Relaxed crystal structures

Mg3TeSe2 (P-3m1), relaxed in r2SCAN+rVV10:
{"group": "P-3m1", "cell": {"a": 3.971, "c": 9.733}, "sites": [["Te", "1a", 0, 0, 0], ["Mg", "2d", "1/3", "2/3", 0.1819], ["Se", "2d", "1/3", "2/3", 0.6593], ["Mg", "1b", 0, 0, 0.5]]}
